Relaxed structures from a DFT study of interstitial C near the interface of SiO2 on 4H-SiC(11-20)

They can include metastable forms and reference structures, such as a clean host or a free molecule. Learned potentials proposed many of the starting structures, and made any amorphous part.

A periodic cell (C81H4O57Si106), relaxed in r2SCAN:
248
Lattice="10.6618 0 0 0 10.0772 0 0.455 0.5969 26.1351" pbc="T T T"
C 8.101 2.116 0.52
Si 2.805 0.157 0.614
C 2.821 2.081 0.586
C 6.418 9.522 0.615
Si 8.118 0.214 0.709
Si 4.567 5.196 0.722
C 4.552 7.083 0.662
C 10.05 7.225 0.733
Si 6.342 7.627 0.661
C 1.086 9.516 0.748
Si 1.018 2.636 0.774
Si 6.329 2.727 0.771
C 0.931 4.532 0.77
C 6.332 4.599 0.811
Si 9.918 5.355 0.777
Si 1.175 7.672 0.881
Si 9.02 2.731 2.133
Si 0.126 0.173 2.218
Si 5.447 0.152 2.159
Si 3.697 2.671 2.185
C 3.683 4.555 2.239
C 7.271 7.109 2.216
Si 3.718 7.716 2.249
Si 9.047 7.773 2.227
C 3.674 9.619 2.187
C 9.014 9.66 2.221
C 5.46 2.04 2.257
C 0.118 2.057 2.262
C 9.026 4.622 2.261
Si 1.91 5.165 2.283
Si 7.248 5.226 2.303
C 1.982 7.035 2.364
Si 2.8 0.169 3.74
C 2.793 2.061 3.735
C 8.133 2.089 3.714
C 6.357 9.617 3.718
Si 8.127 0.196 3.751
Si 1.012 2.682 3.792
Si 6.351 2.684 3.78
C 1.016 4.563 3.811
C 6.349 4.574 3.807
Si 4.577 5.201 3.78
Si 9.909 5.214 3.8
C 4.612 7.101 3.772
C 9.915 7.116 3.776
Si 1.036 7.721 3.817
Si 6.379 7.733 3.761
C 1.028 9.61 3.755
Si 0.133 0.168 5.3
Si 5.464 0.167 5.278
C 0.128 2.059 5.319
C 5.463 2.06 5.31
Si 3.685 2.684 5.287
Si 9.017 2.693 5.286
C 3.688 4.574 5.313
C 9.018 4.58 5.324
Si 1.914 5.203 5.333
Si 7.242 5.208 5.331
C 1.923 7.099 5.341
C 7.253 7.105 5.305
Si 3.7 7.725 5.306
Si 9.024 7.734 5.309
C 3.689 9.613 5.279
C 9.014 9.625 5.29
Si 2.8 0.167 6.824
Si 8.128 0.172 6.831
C 2.796 2.062 6.824
C 8.126 2.066 6.829
C 4.585 7.1 6.842
C 9.914 7.105 6.845
Si 6.358 7.728 6.84
C 1.022 9.615 6.837
C 6.353 9.615 6.822
Si 1.019 2.685 6.856
Si 6.349 2.686 6.85
C 1.023 4.574 6.863
C 6.354 4.575 6.861
Si 4.579 5.206 6.852
Si 9.911 5.209 6.855
Si 1.03 7.727 6.862
C 5.46 2.062 8.387
C 10.788 2.062 8.395
Si 3.682 2.685 8.368
Si 9.014 2.687 8.377
C 3.692 4.574 8.387
C 9.02 4.575 8.385
Si 1.917 5.205 8.396
Si 7.244 5.207 8.394
C 1.918 7.1 8.393
C 7.248 7.102 8.379
Si 3.695 7.725 8.38
Si 9.022 7.729 8.377
C 3.686 9.612 8.355
C 9.015 9.617 8.368
Si 5.461 10.244 8.369
Si 10.793 10.245 8.378
C 2.791 2.059 9.891
C 8.119 2.062 9.915
Si 1.017 2.683 9.939
Si 6.343 2.683 9.935
C 1.028 4.572 9.934
C 6.359 4.573 9.932
Si 4.584 5.206 9.928
Si 9.916 5.205 9.914
C 4.586 7.097 9.913
C 9.917 7.1 9.91
Si 1.032 7.728 9.925
Si 6.357 7.729 9.915
C 1.018 9.616 9.911
C 6.348 9.616 9.907
Si 2.8 10.239 9.899
Si 8.122 10.244 9.906
Si 3.673 2.679 11.428
C 9.029 4.572 11.449
Si 9.026 7.736 11.432
C 3.675 9.607 11.413
C 9.014 9.619 11.438
C 5.449 2.064 11.479
C 10.77 2.065 11.497
Si 9.004 2.682 11.452
C 3.704 4.569 11.466
Si 1.936 5.199 11.463
Si 7.249 5.208 11.464
C 1.929 7.092 11.455
C 7.255 7.103 11.455
Si 3.708 7.726 11.457
Si 5.444 10.241 11.455
Si 10.791 10.244 11.454
C 2.736 2.026 12.887
Si 9.949 5.217 12.948
C 8.088 2.05 12.991
Si 1.026 2.692 13.04
Si 6.323 2.69 13.04
C 1.071 4.589 13.027
C 6.379 4.581 13.024
Si 4.593 5.196 13.024
C 4.588 7.079 12.999
C 9.938 7.101 12.969
Si 1.066 7.734 12.98
Si 6.347 7.75 12.976
C 1.013 9.6 12.975
C 6.338 9.63 12.983
Si 2.807 10.213 13.002
Si 8.092 10.226 12.972
Si 3.567 2.568 14.409
Si 8.982 2.701 14.44
Si 8.993 7.728 14.431
C 3.693 9.622 14.434
C 5.35 2.034 14.549
C 9.044 4.612 14.486
Si 2.025 5.252 14.542
Si 7.268 5.289 14.513
C 7.271 7.147 14.545
Si 3.736 7.849 14.53
C 9.026 9.558 14.462
Si 10.765 10.168 14.496
C 10.73 1.994 14.589
C 3.736 4.476 14.576
C 1.987 7.129 14.551
Si 5.371 10.209 14.553
H 8.509 9.918 15.36
H 2.821 2.169 15.608
O 1.014 4.959 15.81
O 10.013 6.967 15.785
O 4.707 7.329 15.805
O 0.655 9.33 15.824
O 6.204 9.478 15.805
O 5.455 2.664 15.884
O 6.408 4.989 15.869
Si 10.081 5.207 15.887
O 8.445 2.333 15.966
O 0.331 2.396 16
Si 4.964 4.249 15.998
Si 0.988 7.756 15.963
Si 6.258 7.846 15.99
Si 9.68 2.764 16.95
O 9.627 4.404 17.221
O 2.773 10.213 17.248
O 4.319 4.557 17.439
O 1.377 7.319 17.449
O 6.958 7.462 17.418
C 2.434 1.177 17.516
O 9.677 2.031 18.349
Si 7.113 8.077 18.922
Si 4.493 4.301 19.016
Si 1.606 7.759 18.997
O 8.529 8.878 18.987
O 3.167 8.132 19.137
O 5.766 8.951 19.106
O 0.526 8.924 19.314
O 3.944 2.861 19.424
O 6.06 4.367 19.393
O 3.841 10.463 19.818
Si 9.274 2.103 19.913
O 3.67 5.396 19.858
Si 4.344 8.967 19.862
O 1.337 6.532 20.021
Si 9.753 9.208 20.014
O 7.724 2.47 20.089
O 7.175 7.061 20.173
O 1.682 1.882 20.327
Si 3.289 1.752 20.367
O 9.604 0.653 20.494
Si 6.847 3.699 20.642
O 10.145 3.18 20.735
Si 2.431 5.672 20.861
Si 0.954 2.915 21.334
O 7.753 4.838 21.325
O 1.74 4.324 21.386
O 9.689 8.383 21.389
O 4.537 8.486 21.384
Si 7.18 6.315 21.611
O 5.808 3.224 21.757
O 3.654 1.859 21.933
O 3.023 6.474 22.14
O 5.671 6.277 22.209
Si 4.409 7.267 22.43
Si 5.004 2.224 22.716
O 0.952 2.257 22.819
O 8.11 6.974 22.756
Si 8.973 8.337 22.831
O 5.886 0.915 22.992
O 7.972 9.562 23.135
Si 7.184 0.656 23.925
O 8.071 2.021 23.923
O 4.436 7.874 23.921
O 10.132 8.278 23.963
O 4.604 2.938 24.092
O 10.037 3.778 24.064
Si 0.846 3.115 24.181
O 2.231 3.981 24.326
O 7.587 4.558 24.433
Si 8.636 3.299 24.748
Si 3.639 3.672 25.137
Si 3.968 8.348 25.383
Si 10.303 8.98 25.403
O 6.471 10.47 25.384
O 4.293 5.114 25.541
Si 7.762 5.795 25.501
O 7.443 7.42 25.461
O 0.969 9.955 25.52
O 3.873 9.988 25.473
O 9.148 10.115 25.519
O 0.75 2.445 25.653
H 6.02 2.878 25.746
O 9.372 5.658 25.676
O 2.477 7.742 25.698
H 1.913 5.525 26.035

A periodic cell (C81H4O57Si106), relaxed in r2SCAN:
248
Lattice="10.6618 0 0 0 10.0772 0 0.455 0.5969 26.1351" pbc="T T T"
C 8.094 2.124 0.524
Si 2.792 0.166 0.626
C 2.8 2.088 0.608
C 6.409 9.529 0.606
Si 8.11 0.221 0.709
Si 4.563 5.192 0.713
C 4.541 7.084 0.653
C 10.041 7.232 0.739
Si 6.333 7.633 0.656
Si 1.002 2.644 0.78
Si 6.32 2.734 0.766
C 0.922 4.54 0.783
C 6.329 4.606 0.814
Si 9.912 5.363 0.784
C 1.076 9.523 0.759
Si 1.164 7.678 0.89
Si 9.01 2.739 2.139
Si 0.116 0.18 2.226
Si 5.44 0.159 2.158
Si 3.687 2.678 2.192
C 3.677 4.561 2.238
C 7.261 7.117 2.216
Si 3.712 7.72 2.248
Si 9.038 7.781 2.231
C 3.668 9.624 2.196
C 9.005 9.667 2.226
C 5.452 2.047 2.256
C 0.105 2.064 2.27
C 9.019 4.63 2.267
Si 1.904 5.172 2.289
Si 7.241 5.233 2.305
C 1.976 7.042 2.371
Si 2.796 0.175 3.749
C 2.788 2.067 3.745
C 8.126 2.096 3.722
C 6.351 9.624 3.721
Si 8.122 0.203 3.757
Si 1.006 2.688 3.797
Si 6.345 2.69 3.782
C 1.012 4.57 3.819
C 6.344 4.58 3.811
Si 4.573 5.207 3.78
Si 9.905 5.221 3.804
C 4.607 7.107 3.772
C 9.91 7.123 3.78
Si 1.031 7.727 3.823
Si 6.374 7.74 3.761
C 1.022 9.617 3.764
Si 0.131 0.175 5.309
Si 5.462 0.174 5.284
C 0.125 2.066 5.328
C 5.461 2.067 5.316
Si 3.682 2.69 5.294
Si 9.014 2.7 5.292
C 3.686 4.58 5.317
C 9.016 4.587 5.33
Si 1.911 5.21 5.338
Si 7.24 5.215 5.333
C 1.92 7.106 5.347
C 7.251 7.112 5.306
Si 3.698 7.73 5.307
Si 9.022 7.741 5.314
C 3.687 9.619 5.292
C 9.011 9.632 5.298
Si 2.8 0.173 6.837
Si 8.128 0.179 6.84
C 2.796 2.068 6.835
C 8.127 2.073 6.838
C 4.585 7.106 6.841
Si 6.36 7.734 6.841
C 6.352 9.622 6.83
Si 1.019 2.692 6.864
Si 6.35 2.692 6.855
C 1.024 4.58 6.872
C 6.354 4.582 6.865
Si 4.58 5.211 6.854
Si 9.911 5.216 6.86
C 9.914 7.112 6.85
Si 1.03 7.733 6.869
C 1.022 9.621 6.85
C 5.464 2.068 8.395
C 10.793 2.07 8.406
Si 3.686 2.689 8.376
Si 9.017 2.695 8.386
C 3.693 4.578 8.392
C 9.024 4.584 8.392
Si 1.919 5.211 8.405
Si 7.249 5.214 8.395
C 1.922 7.107 8.4
C 7.253 7.109 8.378
Si 3.698 7.729 8.377
Si 9.027 7.735 8.385
C 3.689 9.617 8.377
C 9.017 9.624 8.38
Si 5.464 10.251 8.377
Si 10.795 10.254 8.392
C 2.797 2.061 9.904
C 8.127 2.071 9.927
Si 6.352 2.691 9.94
C 1.035 4.58 9.945
C 6.365 4.58 9.935
Si 4.588 5.206 9.929
Si 9.922 5.214 9.922
C 4.595 7.1 9.902
C 9.927 7.109 9.918
Si 1.037 7.732 9.934
Si 6.37 7.732 9.914
C 1.02 9.624 9.934
C 6.352 9.622 9.918
Si 2.798 10.245 9.919
Si 8.129 10.253 9.918
Si 1.023 2.693 9.951
Si 3.679 2.68 11.437
C 7.285 7.109 11.442
Si 3.711 7.713 11.433
C 5.46 2.07 11.489
C 10.787 2.083 11.509
Si 9.019 2.697 11.464
C 3.702 4.562 11.468
C 9.041 4.585 11.455
Si 1.934 5.205 11.485
Si 7.263 5.212 11.464
C 1.934 7.103 11.466
Si 9.056 7.742 11.456
C 3.687 9.603 11.457
C 9.014 9.628 11.455
Si 5.451 10.255 11.459
Si 10.791 10.262 11.476
C 2.748 2.03 12.913
C 4.657 7.037 12.905
C 8.121 2.062 13.006
Si 6.36 2.693 13.046
C 6.385 4.575 13.02
Si 4.602 5.159 13.014
Si 9.957 5.237 12.969
C 9.96 7.122 12.998
Si 1.079 7.742 13.019
Si 6.391 7.744 12.955
C 1.01 9.623 13.017
C 6.316 9.635 12.99
Si 2.778 10.23 12.994
Si 8.094 10.243 12.987
Si 1.027 2.702 13.076
C 1.082 4.606 13.058
Si 3.601 2.585 14.429
Si 3.861 7.668 14.408
Si 9.01 2.744 14.469
C 9.044 4.625 14.474
Si 7.292 5.306 14.493
C 2.074 7.182 14.544
C 7.273 7.168 14.504
Si 9.029 7.724 14.518
C 3.726 9.511 14.488
C 8.997 9.582 14.466
Si 10.714 10.226 14.518
C 5.39 2.036 14.562
C 10.77 2.047 14.645
C 3.731 4.492 14.606
Si 1.984 5.3 14.616
Si 5.457 10.218 14.585
H 8.498 9.948 15.372
H 2.943 2.03 15.612
O 4.766 7.252 15.741
O 0.924 4.976 15.834
O 9.731 6.957 15.836
O 3.058 9.46 15.812
O 6.205 9.462 15.844
O 5.48 2.682 15.882
O 6.444 5.004 15.856
Si 9.99 5.345 15.914
O 0.552 9.43 15.857
O 8.343 2.413 15.952
Si 5.002 4.272 16.006
Si 6.301 7.814 15.978
Si 1.785 8.387 15.965
C 0.345 2.317 16.201
O 1.312 1.983 16.84
Si 9.41 2.932 17.083
O 9.455 4.565 17.244
O 1.658 7.567 17.341
O 6.944 7.469 17.431
O 4.418 4.593 17.464
O 9.138 2.247 18.478
Si 1.745 7.748 18.941
Si 7.171 8.094 18.923
Si 4.578 4.227 19.022
O 8.615 8.844 18.975
O 3.323 8.006 19.196
O 5.869 9.031 19.164
O 3.905 2.812 19.306
O 6.144 4.143 19.418
O 0.642 8.867 19.352
O 3.712 10.414 19.573
O 1.436 6.415 19.815
Si 4.403 9.009 19.843
O 3.827 5.32 19.926
Si 9.85 9.187 19.991
Si 9.178 2.108 20.077
O 7.206 7.037 20.141
Si 3.254 1.696 20.238
O 1.659 1.91 20.274
O 9.73 0.652 20.412
O 7.678 2.321 20.616
O 10.142 3.195 20.777
Si 6.796 3.65 20.822
Si 2.503 5.662 20.788
Si 0.979 2.942 21.314
O 1.787 4.341 21.364
O 7.691 4.847 21.405
O 9.732 8.406 21.391
O 4.556 8.655 21.412
Si 7.165 6.352 21.608
O 3.69 1.698 21.795
O 5.632 3.353 21.879
O 3.009 6.589 22.026
O 5.651 6.39 22.179
Si 4.386 7.375 22.387
Si 4.92 2.175 22.705
O 8.112 7.012 22.738
O 1.008 2.295 22.81
Si 8.99 8.363 22.819
O 5.904 0.939 22.966
O 7.996 9.594 23.121
Si 7.188 0.674 23.912
O 8.074 2.035 23.932
O 4.384 7.907 23.908
O 10.133 8.287 23.968
O 4.432 2.776 24.106
O 10.031 3.784 24.052
Si 0.846 3.141 24.175
O 2.202 4.043 24.356
O 7.582 4.569 24.437
Si 8.636 3.312 24.75
Si 3.604 3.659 25.149
Si 3.95 8.36 25.382
Si 10.299 8.988 25.407
O 6.469 10.474 25.369
O 4.321 5.079 25.526
Si 7.76 5.803 25.505
O 7.44 7.426 25.461
O 0.965 9.963 25.53
O 3.862 9.999 25.488
O 9.146 10.122 25.525
O 0.746 2.46 25.646
H 6.007 2.89 25.736
O 9.369 5.66 25.681
O 2.463 7.748 25.708
H 1.903 5.531 26.046

A periodic cell (C81H4O57Si106), relaxed in r2SCAN:
248
Lattice="10.6618 0 0 0 10.0772 0 0.455 0.5969 26.1351" pbc="T T T"
C 8.103 2.114 0.518
Si 2.8 0.16 0.624
C 2.819 2.082 0.601
C 6.417 9.522 0.606
Si 8.119 0.212 0.706
Si 4.575 5.189 0.713
C 4.551 7.079 0.654
C 10.047 7.225 0.738
Si 6.343 7.626 0.656
Si 1.02 2.643 0.788
Si 6.33 2.727 0.763
C 0.934 4.537 0.785
C 6.341 4.598 0.809
Si 9.921 5.357 0.781
C 1.082 9.517 0.754
Si 1.17 7.674 0.889
Si 9.02 2.734 2.134
Si 0.124 0.177 2.222
Si 5.449 0.154 2.155
Si 3.699 2.674 2.189
C 3.688 4.558 2.236
C 7.27 7.113 2.217
Si 3.72 7.717 2.247
Si 9.046 7.776 2.229
C 3.675 9.621 2.194
C 9.013 9.663 2.224
C 5.463 2.043 2.254
C 0.117 2.061 2.272
C 9.028 4.625 2.264
Si 1.914 5.17 2.289
Si 7.251 5.228 2.302
C 1.984 7.04 2.371
Si 2.803 0.173 3.747
C 2.797 2.065 3.742
C 8.135 2.094 3.718
C 6.359 9.622 3.72
Si 8.129 0.201 3.754
Si 1.014 2.687 3.798
Si 6.353 2.688 3.779
C 1.02 4.568 3.818
C 6.352 4.578 3.809
Si 4.581 5.206 3.779
Si 9.913 5.219 3.802
C 4.614 7.105 3.772
C 9.917 7.121 3.78
Si 1.038 7.726 3.822
Si 6.381 7.738 3.761
C 1.029 9.615 3.761
Si 0.137 0.175 5.306
Si 5.468 0.173 5.281
C 0.131 2.066 5.326
C 5.467 2.067 5.313
Si 3.689 2.69 5.292
Si 9.02 2.7 5.288
C 3.692 4.58 5.315
C 9.023 4.587 5.328
Si 1.918 5.21 5.337
Si 7.247 5.215 5.332
C 1.926 7.106 5.346
C 7.257 7.111 5.307
Si 3.704 7.731 5.306
Si 9.028 7.741 5.313
C 3.692 9.619 5.29
C 9.017 9.632 5.296
Si 2.804 0.175 6.835
Si 8.133 0.18 6.837
C 2.801 2.069 6.833
C 8.131 2.074 6.833
C 4.59 7.108 6.84
Si 6.365 7.735 6.841
C 1.026 9.623 6.846
C 6.357 9.623 6.829
Si 1.023 2.694 6.86
Si 6.354 2.694 6.852
C 1.029 4.582 6.871
C 6.359 4.583 6.864
Si 4.585 5.213 6.852
Si 9.916 5.218 6.859
C 9.919 7.114 6.851
Si 1.034 7.735 6.867
C 5.466 2.071 8.391
C 10.795 2.074 8.4
Si 3.688 2.693 8.374
Si 9.019 2.699 8.38
C 3.697 4.582 8.39
C 9.028 4.587 8.391
Si 1.922 5.215 8.403
Si 7.253 5.217 8.395
C 1.926 7.111 8.398
C 7.256 7.112 8.379
Si 3.702 7.732 8.376
Si 9.031 7.738 8.385
C 3.691 9.621 8.376
C 9.02 9.627 8.377
Si 5.467 10.254 8.375
Si 10.797 10.257 8.386
C 2.795 2.067 9.903
C 8.126 2.075 9.918
Si 1.021 2.699 9.943
Si 6.351 2.696 9.935
C 1.037 4.586 9.943
C 6.368 4.585 9.935
Si 4.592 5.213 9.928
Si 9.924 5.219 9.922
C 4.598 7.106 9.901
C 9.93 7.114 9.92
Si 1.04 7.739 9.931
Si 6.373 7.737 9.915
C 1.021 9.63 9.926
C 6.353 9.626 9.917
Si 2.799 10.251 9.917
Si 8.13 10.256 9.915
Si 3.677 2.689 11.435
C 7.288 7.115 11.445
Si 3.713 7.722 11.432
C 5.452 2.076 11.48
C 10.781 2.09 11.498
Si 9.011 2.702 11.453
C 3.705 4.572 11.465
C 9.043 4.59 11.457
Si 1.939 5.221 11.479
Si 7.265 5.218 11.467
C 1.937 7.113 11.461
Si 9.058 7.746 11.459
C 3.686 9.612 11.458
C 9.014 9.633 11.451
Si 5.45 10.261 11.456
Si 10.791 10.267 11.467
C 2.746 2.045 12.915
C 4.658 7.046 12.905
C 8.089 2.06 12.981
Si 1.029 2.736 13.042
Si 6.337 2.699 13.037
C 6.388 4.582 13.025
Si 4.606 5.169 13.012
Si 9.96 5.246 12.972
C 9.962 7.128 13.006
Si 6.392 7.749 12.959
Si 1.083 7.755 13.014
C 1.008 9.63 12.999
C 6.313 9.64 12.99
Si 2.773 10.242 12.994
Si 8.091 10.239 12.984
C 1.091 4.633 13.053
Si 3.576 2.601 14.443
Si 8.985 2.747 14.415
Si 3.868 7.69 14.405
C 10.728 2.051 14.547
C 9.049 4.628 14.484
Si 7.295 5.313 14.504
C 2.087 7.217 14.537
C 7.269 7.173 14.51
Si 9.027 7.722 14.531
C 3.73 9.531 14.49
C 8.996 9.576 14.465
Si 10.708 10.229 14.497
C 5.367 2.047 14.567
C 3.734 4.505 14.602
Si 2.003 5.338 14.606
Si 5.459 10.229 14.586
H 8.513 9.957 15.373
H 2.884 2.079 15.636
O 4.768 7.266 15.742
O 0.971 5.089 15.841
O 0.588 9.473 15.832
O 3.086 9.475 15.827
O 6.207 9.475 15.845
O 8.462 2.358 15.941
O 0.367 2.491 15.932
O 5.485 2.698 15.883
O 6.446 5.014 15.87
Si 10.026 5.342 15.922
O 9.705 6.947 15.861
Si 4.999 4.289 16.003
Si 6.302 7.827 15.989
Si 1.799 8.415 15.972
Si 9.715 2.841 16.889
O 9.62 4.444 17.236
O 6.937 7.489 17.449
O 1.642 7.633 17.366
O 4.378 4.6 17.451
O 10.071 0.613 18.145
C 9.732 1.768 18.405
Si 4.561 4.211 19.002
Si 1.748 7.736 18.973
Si 7.147 8.097 18.955
O 8.588 8.824 19.06
O 3.337 7.951 19.224
O 5.851 9.057 19.166
O 3.935 2.763 19.262
O 6.133 4.173 19.364
O 0.686 8.839 19.492
O 3.642 10.37 19.594
O 1.439 6.36 19.785
Si 4.393 8.989 19.857
O 3.813 5.259 19.953
Si 9.854 9.19 20.04
Si 3.259 1.688 20.231
Si 9.27 2.023 20.213
O 7.121 7.028 20.162
O 1.663 1.954 20.272
O 7.713 2.359 20.396
Si 6.821 3.657 20.736
O 9.667 0.569 20.751
Si 2.496 5.652 20.799
O 10.148 3.175 20.92
Si 1.015 2.94 21.381
O 1.788 4.35 21.428
O 7.698 4.84 21.369
O 9.706 8.279 21.383
O 4.582 8.639 21.422
Si 7.139 6.33 21.622
O 3.706 1.709 21.781
O 5.697 3.292 21.812
O 2.996 6.605 22.015
O 5.624 6.336 22.201
Si 4.385 7.359 22.393
Si 4.952 2.17 22.683
O 8.07 6.977 22.773
Si 8.982 8.314 22.814
O 1.077 2.254 22.853
O 5.911 0.92 22.967
O 7.995 9.556 23.125
Si 7.199 0.647 23.908
O 8.083 2.015 23.917
O 4.388 7.895 23.911
O 10.049 3.749 24.046
O 10.127 8.261 23.969
O 4.464 2.814 24.067
Si 0.867 3.12 24.199
O 2.212 4.037 24.375
O 7.598 4.551 24.434
Si 8.646 3.29 24.742
Si 3.627 3.656 25.142
Si 3.957 8.353 25.384
Si 10.303 8.975 25.4
O 6.478 10.466 25.369
O 4.334 5.078 25.526
Si 7.775 5.791 25.498
O 7.454 7.415 25.466
O 0.969 9.953 25.525
O 3.871 9.992 25.486
O 9.152 10.113 25.521
O 0.755 2.448 25.668
H 6.013 2.883 25.735
O 9.385 5.645 25.674
O 2.471 7.742 25.709
H 1.916 5.526 26.049

A periodic cell (C81H4O57Si106, charge +1, net moment 1 μB), relaxed in r2SCAN:
248
Lattice="10.6618 0 0 0 10.0772 0 0.455 0.5969 26.1351" pbc="T T T"
C 8.09 2.128 0.519
Si 2.788 0.171 0.624
C 2.786 2.093 0.619
C 4.54 7.086 0.643
Si 6.332 7.635 0.647
C 6.407 9.531 0.603
Si 8.108 0.225 0.703
Si 4.561 5.194 0.705
C 10.038 7.235 0.728
Si 0.993 2.648 0.787
Si 6.315 2.737 0.761
C 0.92 4.545 0.778
C 6.327 4.609 0.808
Si 9.91 5.366 0.777
C 1.073 9.526 0.753
Si 1.162 7.682 0.883
Si 9.006 2.742 2.135
Si 0.115 0.182 2.22
Si 5.439 0.161 2.152
C 5.45 2.049 2.25
Si 3.684 2.682 2.191
C 3.677 4.564 2.23
C 7.261 7.119 2.207
Si 3.712 7.722 2.239
Si 9.037 7.783 2.221
C 3.668 9.626 2.189
C 9.004 9.669 2.218
C 0.099 2.065 2.269
C 9.018 4.633 2.26
Si 1.905 5.175 2.281
Si 7.241 5.236 2.298
C 1.976 7.044 2.362
Si 2.797 0.176 3.741
Si 8.122 0.204 3.748
C 2.788 2.068 3.742
C 8.125 2.097 3.716
C 6.353 9.625 3.714
Si 1.007 2.69 3.789
Si 6.345 2.692 3.773
C 1.013 4.571 3.81
C 6.345 4.581 3.804
Si 4.575 5.21 3.769
Si 9.907 5.223 3.794
C 4.609 7.108 3.762
C 9.912 7.125 3.77
Si 1.033 7.729 3.813
Si 6.376 7.742 3.751
C 1.024 9.618 3.755
Si 0.134 0.175 5.297
Si 5.465 0.174 5.274
C 0.127 2.065 5.318
C 5.464 2.067 5.309
Si 3.686 2.69 5.284
Si 9.017 2.701 5.282
C 3.689 4.58 5.308
C 9.02 4.587 5.322
Si 1.916 5.211 5.325
Si 7.244 5.215 5.322
C 1.924 7.105 5.335
C 7.255 7.112 5.296
Si 3.701 7.731 5.295
Si 9.025 7.742 5.302
C 3.691 9.619 5.283
C 9.015 9.632 5.289
Si 2.805 0.172 6.824
Si 8.133 0.178 6.828
C 2.802 2.066 6.827
C 8.132 2.072 6.831
Si 1.025 2.692 6.843
Si 6.356 2.692 6.843
Si 4.586 5.211 6.839
Si 9.917 5.215 6.846
C 4.592 7.105 6.83
C 9.92 7.111 6.84
Si 6.365 7.733 6.828
C 1.028 9.62 6.838
C 6.358 9.621 6.821
C 1.029 4.58 6.86
C 6.36 4.581 6.857
Si 1.035 7.732 6.854
C 5.472 2.066 8.387
C 10.8 2.067 8.382
Si 3.696 2.688 8.359
Si 9.025 2.693 8.372
C 3.702 4.576 8.382
C 9.032 4.581 8.383
Si 1.928 5.211 8.385
Si 7.256 5.212 8.381
C 1.931 7.105 8.386
C 7.26 7.107 8.368
Si 3.706 7.727 8.361
Si 9.034 7.734 8.37
C 3.697 9.614 8.366
C 9.025 9.622 8.371
Si 5.472 10.248 8.364
Si 10.802 10.25 8.373
C 2.81 2.057 9.892
C 8.134 2.067 9.922
Si 1.036 2.692 9.905
Si 6.362 2.689 9.925
C 1.045 4.579 9.929
C 6.374 4.577 9.926
Si 4.6 5.204 9.912
Si 9.931 5.211 9.905
C 4.605 7.097 9.89
C 9.935 7.107 9.908
Si 1.047 7.729 9.914
Si 6.378 7.729 9.898
C 1.031 9.618 9.918
C 6.361 9.618 9.909
Si 2.809 10.241 9.902
Si 8.137 10.249 9.905
C 10.793 2.074 11.445
Si 3.699 2.676 11.415
C 9.05 4.579 11.449
Si 7.27 5.208 11.45
C 1.948 7.1 11.45
C 7.293 7.105 11.434
Si 3.723 7.709 11.415
Si 9.062 7.738 11.437
C 3.701 9.598 11.446
C 9.024 9.627 11.45
Si 5.466 10.249 11.445
C 5.478 2.065 11.482
Si 9.025 2.692 11.451
C 3.715 4.557 11.458
Si 1.951 5.209 11.457
Si 10.802 10.251 11.451
C 2.763 2.023 12.893
Si 9.969 5.234 12.946
C 4.664 7.03 12.897
Si 6.401 7.74 12.943
C 8.135 2.063 13.031
Si 1.05 2.714 12.962
Si 6.361 2.688 13.043
C 1.097 4.61 13.034
C 6.396 4.57 13.016
Si 4.613 5.155 13
C 9.967 7.114 12.983
Si 1.091 7.728 12.996
C 1.027 9.604 12.997
C 6.331 9.631 12.985
Si 2.791 10.217 12.974
Si 8.111 10.238 12.984
C 10.735 1.998 14.374
Si 3.589 2.586 14.413
Si 3.865 7.656 14.397
Si 9.067 2.767 14.473
C 9.057 4.629 14.479
Si 7.297 5.306 14.48
C 2.07 7.171 14.543
C 7.285 7.163 14.499
Si 9.042 7.72 14.496
C 3.733 9.5 14.476
C 9.02 9.573 14.465
Si 10.741 10.21 14.49
C 5.374 2.026 14.564
C 3.742 4.482 14.61
Si 1.997 5.283 14.602
Si 5.463 10.205 14.572
H 8.527 9.931 15.376
H 2.886 2.054 15.597
O 4.774 7.237 15.729
O 0.936 4.906 15.833
O 9.779 6.967 15.813
O 3.076 9.455 15.81
O 6.211 9.456 15.838
O 5.495 2.663 15.888
O 6.477 4.971 15.856
Si 10.021 5.362 15.876
O 0.595 9.498 15.874
O 8.493 2.388 16.008
Si 5.022 4.258 16.009
Si 6.304 7.808 15.967
Si 1.792 8.391 15.957
C 0.388 2.364 17.194
Si 9.167 3.07 17.274
O 9.469 4.637 17.256
O 1.646 7.562 17.325
O 1.403 1.961 17.438
O 6.938 7.446 17.418
O 4.465 4.57 17.48
O 8.745 2.463 18.638
Si 1.748 7.74 18.927
Si 7.162 8.07 18.91
O 8.612 8.81 18.945
Si 4.584 4.198 19.044
O 3.321 8.017 19.167
O 5.87 9.02 19.156
O 3.812 2.826 19.298
O 0.638 8.86 19.326
O 6.135 4.015 19.471
O 3.72 10.425 19.55
O 1.453 6.399 19.792
Si 4.4 9.011 19.831
O 3.859 5.326 19.927
Si 9.84 9.187 19.951
O 7.203 7.002 20.114
O 9.719 0.689 20.233
Si 9.071 2.132 20.206
Si 3.236 1.681 20.253
O 1.631 1.876 20.287
O 10.132 3.19 20.786
Si 2.521 5.655 20.78
O 7.634 2.279 20.887
Si 6.739 3.629 20.936
Si 0.975 2.931 21.327
O 1.796 4.322 21.323
O 7.657 4.843 21.429
O 9.731 8.492 21.386
O 4.532 8.664 21.398
Si 7.16 6.363 21.605
O 3.672 1.674 21.8
O 5.538 3.398 21.959
O 3.007 6.586 22.015
O 5.649 6.418 22.174
Si 4.375 7.389 22.386
Si 4.875 2.158 22.748
O 8.134 7.03 22.698
O 1.005 2.296 22.817
Si 8.989 8.393 22.814
O 5.889 0.945 22.968
O 7.981 9.611 23.109
Si 7.175 0.684 23.916
O 8.061 2.044 23.933
O 4.372 7.923 23.899
O 10.022 3.781 24.038
O 10.133 8.304 23.955
O 4.371 2.715 24.151
Si 0.837 3.149 24.184
O 2.19 4.055 24.352
O 7.578 4.577 24.428
Si 8.628 3.319 24.752
Si 3.58 3.661 25.168
O 7.44 7.429 25.448
Si 3.944 8.368 25.38
Si 10.297 8.996 25.402
O 6.46 10.476 25.369
O 4.32 5.074 25.517
Si 7.758 5.806 25.502
O 0.961 9.972 25.524
O 3.858 10.006 25.483
O 9.139 10.127 25.514
O 0.736 2.467 25.65
H 6.003 2.897 25.729
O 9.369 5.658 25.673
O 2.458 7.753 25.699
H 1.9 5.534 26.04
